Relaxed point defects in Mg6Ni16Si7 (Fm-3m)

Each is one defect in a periodic cell, named by the atoms that it adds and removes. Nearby atoms may have rearranged, and its site needn't be the most stable one. Unless it was free, the lattice is the bulk crystal's, which may come from another functional.

One Mg vacancy (Mg23Ni64Si28), relaxed in r2SCAN:
115
Lattice="0 11.2057 0 -11.2057 0 0 0 0 11.2057" pbc="T T T"
Mg -3.29 -0.001 0
Si -0.024 0.007 0.007
Mg -5.604 2.241 0.003
Si -2.795 2.801 0.004
Mg -11.187 3.29 0.008
Mg -8.88 5.594 0.01
Si -5.605 5.601 0.013
Mg -2.293 5.601 0.006
Mg -11.195 7.905 0.005
Si -2.797 8.404 0.002
Si -8.384 8.502 0.002
Si -8.369 2.691 0.065
Ni -9.807 1.287 1.287
Ni -1.343 1.326 1.326
Ni -6.905 4.205 1.309
Ni -4.284 4.269 1.324
Ni -4.28 6.932 1.321
Ni -6.912 6.963 1.313
Ni -9.861 9.912 1.298
Ni -1.317 9.883 1.33
Ni -3.762 1.876 1.877
Ni -9.279 3.682 1.889
Ni -1.89 3.711 1.895
Ni -9.291 7.514 1.876
Ni -1.88 7.491 1.894
Ni -3.697 9.313 1.897
Ni -7.457 9.385 1.866
Mg -5.604 0.002 2.242
Mg -11.19 5.601 2.297
Si -8.369 0.064 2.691
Si -2.795 0.003 2.802
Si -11.187 2.78 2.78
Si -5.621 2.813 2.814
Si -8.387 5.601 2.785
Si -2.795 5.603 2.802
Si -11.185 8.424 2.788
Si -5.595 8.416 2.792
Mg -11.187 0.007 3.291
Mg -5.604 5.604 3.292
Ni -9.279 1.889 3.683
Ni -1.89 1.894 3.711
Ni -7.497 3.696 3.697
Ni -3.71 3.719 3.72
Ni -7.489 7.516 3.695
Ni -3.71 7.493 3.716
Ni -9.292 9.348 3.692
Ni -1.879 9.317 3.718
Ni -6.905 1.309 4.205
Ni -4.284 1.323 4.27
Ni -9.866 4.267 4.268
Ni -1.305 4.279 4.28
Ni -9.873 6.936 4.272
Ni -1.31 6.928 4.282
Ni -6.914 9.905 4.263
Ni -4.272 9.887 4.282
Mg -8.88 0.009 5.595
Si -5.605 0.012 5.601
Mg -2.293 0.005 5.602
Mg -11.19 2.296 5.602
Si -8.387 2.785 5.602
Si -2.795 2.801 5.603
Mg -5.604 3.291 5.605
Si -11.183 5.601 5.602
Mg -7.904 5.604 5.604
Mg -3.295 5.602 5.603
Mg -5.603 7.911 5.6
Si -8.395 8.422 5.597
Si -2.795 8.405 5.604
Mg -11.189 8.917 5.599
Ni -4.28 1.321 6.933
Ni -9.873 4.271 6.936
Ni -1.31 4.282 6.929
Ni -9.877 6.934 6.935
Ni -1.311 6.926 6.927
Ni -6.916 9.894 6.927
Ni -4.277 9.888 6.93
Ni -6.912 1.312 6.964
Ni -9.291 1.876 7.514
Ni -1.88 1.894 7.492
Ni -7.489 3.695 7.517
Ni -3.71 3.715 7.493
Ni -7.491 7.502 7.503
Ni -3.709 7.492 7.492
Ni -9.299 9.333 7.502
Ni -1.883 9.315 7.491
Mg -11.195 0.004 7.905
Mg -5.603 5.6 7.912
Si -2.797 0.002 8.404
Si -11.185 2.787 8.424
Si -5.595 2.792 8.417
Si -8.395 5.597 8.422
Si -2.795 5.604 8.406
Si -11.191 8.416 8.416
Si -5.594 8.407 8.408
Si -8.384 0.001 8.502
Mg -11.189 5.599 8.918
Mg -5.615 11.202 8.986
Ni -3.697 1.896 9.313
Ni -9.292 3.692 9.349
Ni -1.879 3.718 9.317
Ni -9.299 7.502 9.333
Ni -1.883 7.491 9.316
Ni -7.476 9.313 9.314
Ni -3.706 9.318 9.319
Ni -7.457 1.866 9.386
Ni -9.861 1.297 9.912
Ni -1.317 1.329 9.883
Ni -6.914 4.262 9.906
Ni -4.272 4.282 9.888
Ni -6.916 6.927 9.894
Ni -4.277 6.93 9.889
Ni -9.885 9.896 9.897
Ni -1.32 9.879 9.879
Mg -5.615 8.985 11.202
Ni -7.993 11.16 11.16
